Relaxed structures: BiAl0.5Sc0.5O3/LaAl0.75Sc0.25O3 on SrTiO3(001)

Each layer is strained to the substrate's lattice, and an alloy is one ordered cell. In a superlattice, the layers' middles were held while the interfaces relaxed.

A superlattice of the two layers (Al16Bi11La13O72Sc8), relaxed in r2SCAN:
120
Lattice="5.524 0 0 0 5.524 0 -0.0299 0.1794 46.3683" pbc="T T T"
Al 0.016 0.004 0
Al 2.653 2.754 0.053
O 4.155 1.518 0.246
O 4.046 4.276 0.276
O 0.295 0.199 1.848
Bi 5.342 2.43 1.905
O 2.373 2.945 1.938
Bi 2.817 5.146 1.94
O 4.025 1.438 3.519
O 4.106 4.081 3.529
Sc 5.507 0.027 3.899
Al 2.758 2.773 3.9
O 1.356 1.571 4.26
O 1.591 4.258 4.251
Bi 2.655 0.143 5.79
O 3.24 2.701 5.784
Bi 0.002 2.984 5.9
O 5.037 5.393 5.949
O 1.532 4.435 7.424
O 1.005 1.6 7.492
Sc 2.743 2.762 7.807
Al 5.505 5.524 7.807
O 4.481 3.924 8.121
O 3.954 1.089 8.189
O 0.468 0.108 9.672
Bi 5.465 2.546 9.705
O 2.246 2.87 9.845
Bi 2.773 5.308 9.811
O 4.284 3.851 11.328
O 3.758 1.162 11.395
Al 2.734 2.762 11.71
Sc 5.496 5.524 11.71
O 1.709 4.362 12.025
O 1.183 1.673 12.092
Bi 2.694 0.216 13.609
O 3.221 2.654 13.575
Bi 0.002 2.978 13.715
O 4.999 5.416 13.748
O 1.512 4.434 15.22
O 0.965 1.613 15.331
Sc 2.74 2.764 15.624
Al 5.478 5.505 15.61
O 4.472 3.909 15.919
O 3.942 1.082 16.006
O 0.437 0.12 17.479
Bi 5.474 2.464 17.487
O 2.239 2.832 17.647
Bi 2.754 5.284 17.692
O 4.198 3.861 19.228
O 3.738 1.155 19.267
Al 2.684 2.738 19.55
Sc 5.48 5.417 19.502
O 1.656 4.337 19.762
O 1.155 1.641 19.864
Bi 5.491 2.506 21.548
O 3.058 2.7 21.465
La 2.704 5.57 21.515
O 5.155 0.208 21.559
O 1.316 1.446 23.142
O 1.344 4.214 23.164
Al 2.73 2.821 23.332
Al 5.462 5.504 23.412
O 4.092 1.439 23.626
O 4.067 4.22 23.582
La 5.479 2.736 25.235
O 2.411 2.825 25.175
La 2.717 5.514 25.259
O 0.257 5.603 25.261
O 3.948 1.153 27.018
O 4.377 4.036 26.99
Sc 2.712 2.81 27.201
Al 5.479 5.569 27.216
O 1.051 1.589 27.411
O 1.488 4.474 27.409
O 3 2.856 29.228
La 5.474 2.869 29.178
O 5.186 5.524 29.155
La 2.724 5.605 29.182
O 1.386 1.389 30.816
O 1.276 4.163 30.881
Al 2.718 2.831 31.045
Al 5.48 5.593 31.045
O 4.161 1.5 31.209
O 4.05 4.273 31.274
O 0.246 0.151 32.933
O 2.44 2.802 32.857
La 5.488 2.794 32.908
La 2.714 5.584 32.913
O 3.94 1.187 34.704
O 4.394 4.072 34.662
Sc 2.722 2.859 34.876
Al 5.484 5.621 34.876
O 1.504 4.53 35.048
O 1.05 1.646 35.09
La 5.479 2.924 36.844
O 5.198 5.566 36.819
La 2.73 5.657 36.839
O 3.004 2.915 36.895
O 1.389 1.449 38.48
O 1.277 4.222 38.537
Al 2.715 2.894 38.715
Al 5.484 5.653 38.713
O 4.16 1.562 38.884
O 4.049 4.336 38.942
O 2.424 2.879 40.533
O 0.253 0.208 40.604
La 5.474 2.863 40.588
La 2.713 5.652 40.587
O 4.363 4.164 42.332
O 3.942 1.281 42.354
Al 5.466 0.174 42.551
Sc 2.706 2.934 42.565
O 1.042 1.711 42.775
O 1.469 4.594 42.757
La 2.696 0.214 44.534
La 5.456 3 44.525
O 5.142 5.673 44.514
O 3.008 2.976 44.594
O 1.319 1.596 46.109
O 1.3 4.353 46.148
